Relaxed crystal structures

NbSb3O7 (C2221), relaxed in r2SCAN:
{"group": "C222_1", "cell": {"a": 7.504, "b": 11.391, "c": 7.63}, "sites": [["Sb", "4a", 0.0617, 0, 0], ["Sb", "8c", 0.2452, 0.2269, 0.7527], ["Nb", "4a", 0.5201, 0, 0], ["O", "4b", 0, 0.2077, 0.25], ["O", "4b", 0, 0.539, 0.25], ["O", "4b", 0, 0.9093, 0.25], ["O", "8c", 0.1802, 0.376, 0.0511], ["O", "8c", 0.2088, 0.3909, 0.4538]]}

Ho3SbO7 (Cmcm), relaxed in r2SCAN:
{"group": "Cmcm", "cell": {"a": 7.379, "b": 10.428, "c": 7.418}, "sites": [["Ho", "4a", 0, 0, 0], ["Ho", "8g", 0.2337, 0.266, 0.25], ["Sb", "4b", 0, 0.5, 0], ["O", "4c", 0, 0.1372, 0.25], ["O", "4c", 0, 0.43, 0.25], ["O", "4c", 0, 0.8699, 0.25], ["O", "16h", 0.1973, 0.3752, 0.5305]]}
